Relaxed structures from a DFT study of N on O's site in amorphous InGaZnO4 (cooled at 270 K/ps)

They can include metastable forms and reference structures, such as a clean host or a free molecule. Learned potentials proposed many of the starting structures, and made any amorphous part.

A periodic cell (Ga24In24NO95Zn24, charge -1), relaxed in HSE06:
168
Lattice="12.8664 0 0 0 12.8664 0 0 0 12.8664" pbc="T T T"
In 1.015 0.566 0.002
Zn 2.379 5.65 0.101
O 3.895 6.855 0.118
O 6.649 6.855 0.456
Zn 9.651 10.715 0.604
N 9.732 6.763 0.653
O 11.732 4.334 0.877
Ga 3.318 8.837 0.902
Zn 8.935 3.034 1.046
Zn 10.665 0.57 1.144
Zn 8.219 8.008 1.144
O 5.066 1.155 1.177
O 3.933 10.667 1.156
O 8.194 11.785 1.224
Zn 3.81 12.564 1.183
In 3.539 2.663 1.361
Ga 0.265 3.257 1.414
O 5.218 4.001 1.384
O 2.031 4.186 1.435
O 12.489 1.44 1.489
In 0.246 10.064 1.505
O 7.813 1.607 1.724
O 2.307 0.975 1.757
Ga 10.611 5.608 1.764
Zn 5.215 6.423 1.894
O 1.742 8.653 1.925
O 11.047 9.943 2.074
Zn 6.163 2.348 2.265
O 4.443 8.314 2.303
O 9.273 4.401 2.402
Zn 7.915 12.687 2.881
O 10.225 0.174 2.978
O 8.276 8.549 3.04
In 4.888 10.269 3.064
O 0.429 11.609 3.055
In 0.805 0.903 3.243
O 3.77 5.815 3.189
O 11.192 6.687 3.174
Ga 2.235 4.604 3.288
Zn 11.343 11.528 3.32
O 0.562 3.309 3.389
O 6.655 6.25 3.402
Ga 7.883 4.833 3.505
In 10.281 8.615 3.537
O 6.003 11.928 3.486
O 3.485 3.199 3.72
O 1.29 6.119 3.716
In 2.739 7.729 3.655
O 6.633 3.434 3.768
Zn 5.001 4.604 4.092
Ga 7.007 7.925 4.234
O 3.171 10.146 4.328
Ga 12.536 6.596 4.418
Zn 1.677 11.248 4.597
O 8.062 0.604 4.678
O 5.716 9.132 4.659
O 2.176 0.438 4.827
In 10.109 1.18 4.813
O 12.275 1.196 4.83
O 10.681 10.47 4.761
O 0.097 8.341 4.923
Zn 3.564 1.809 5.128
Ga 12.468 3.264 5.062
Zn 7.129 2.269 5.235
O 10.57 3.161 5.164
O 8.36 4.976 5.238
In 6.256 12.174 5.516
O 12.336 5.144 5.606
O 10.482 8.033 5.578
O 5.491 1.265 5.741
O 3.047 7.731 5.7
O 5.527 4.905 5.97
O 7.579 7.536 5.976
Ga 11.706 9.514 6.055
Zn 9.486 11.329 6.1
In 4.138 9.458 6.163
O 7.682 10.868 6.18
O 0.402 11.384 6.163
O 0.947 2.748 6.337
In 0.748 0.628 6.431
Ga 9.463 4.031 6.46
Ga 7.076 5.807 6.505
Zn 1.343 7.893 6.483
O 9.89 0.345 6.808
O 8.215 2.692 6.827
Ga 9.453 7.313 6.866
O 4.741 11.455 6.887
O 3.61 2.596 6.968
Ga 4.532 4.264 7.339
O 10.745 10.614 7.424
Ga 12.257 5.331 7.453
O 8.722 5.643 7.476
O 0.038 9.116 7.453
In 7.311 9.441 7.548
In 5.343 1.483 7.834
O 10.788 4.002 7.826
O 0.724 6.625 7.829
O 5.412 8.818 7.753
O 2.687 9.908 7.764
Ga 0.998 10.731 7.841
Ga 8.692 1.288 7.931
Ga 1.94 3.248 7.851
O 2.95 4.825 7.978
O 10.987 6.67 7.973
Zn 11.152 12.435 8.14
O 1.935 12.497 8.07
O 7.126 0.391 8.243
O 8.963 8.448 8.189
O 12.372 1.16 8.257
O 6.114 6.073 8.275
Ga 3.679 11.658 8.458
O 5.605 3.42 8.606
O 0.352 4.136 8.599
Ga 11.809 2.868 8.892
Ga 5.266 7.548 9.018
In 12.201 7.977 9.072
Zn 9.785 10.136 9.136
O 4.519 0.314 9.254
In 9.634 5.79 9.449
In 1.977 5.979 9.354
Zn 1.099 0.615 9.523
O 9.5 1.65 9.536
O 2.114 2.287 9.502
Ga 6.546 4.741 9.486
O 3.539 7.329 9.485
O 7.784 10.345 9.493
O 0.769 10.48 9.71
Zn 6.924 12.028 9.748
O 8.248 4.284 9.789
In 2.56 9.131 9.809
O 10.694 11.876 9.927
O 3.682 10.802 10.137
O 1.004 7.697 10.294
O 11.015 9.138 10.302
O 11.556 3.024 10.697
O 11.368 6.173 10.662
O 5.916 8.111 10.664
O 8.664 7.04 10.809
Zn 8.489 2.733 10.917
Zn 7.747 8.868 10.867
O 0.018 0.273 11.04
In 10.831 0.831 11.022
O 5.609 5.248 11.021
Ga 2.262 3.074 11.145
O 1.829 4.859 11.091
In 12.206 10.922 11.224
In 4.78 0.827 11.267
O 6.626 1.987 11.445
O 6.304 12.249 11.527
In 12.439 4.724 11.709
Ga 5.431 6.894 11.933
In 10.472 7.888 11.936
Zn 2.734 11.067 11.867
O 3.889 2.77 11.963
O 3.05 0.09 12.135
Ga 0.866 7.975 12.136
O 2.462 9.025 12.105
In 5.919 3.698 12.367
Zn 8.341 5.888 12.427
O 9.514 1.517 12.533
O 0.977 2.697 12.453
O 8.022 4.02 12.527
O 8.804 9.252 12.515
O 12.332 9.069 12.564
O 10.97 11.981 12.706
In 7.496 0.416 12.865
O 0.588 6.355 12.862
O 0.951 11.323 12.853
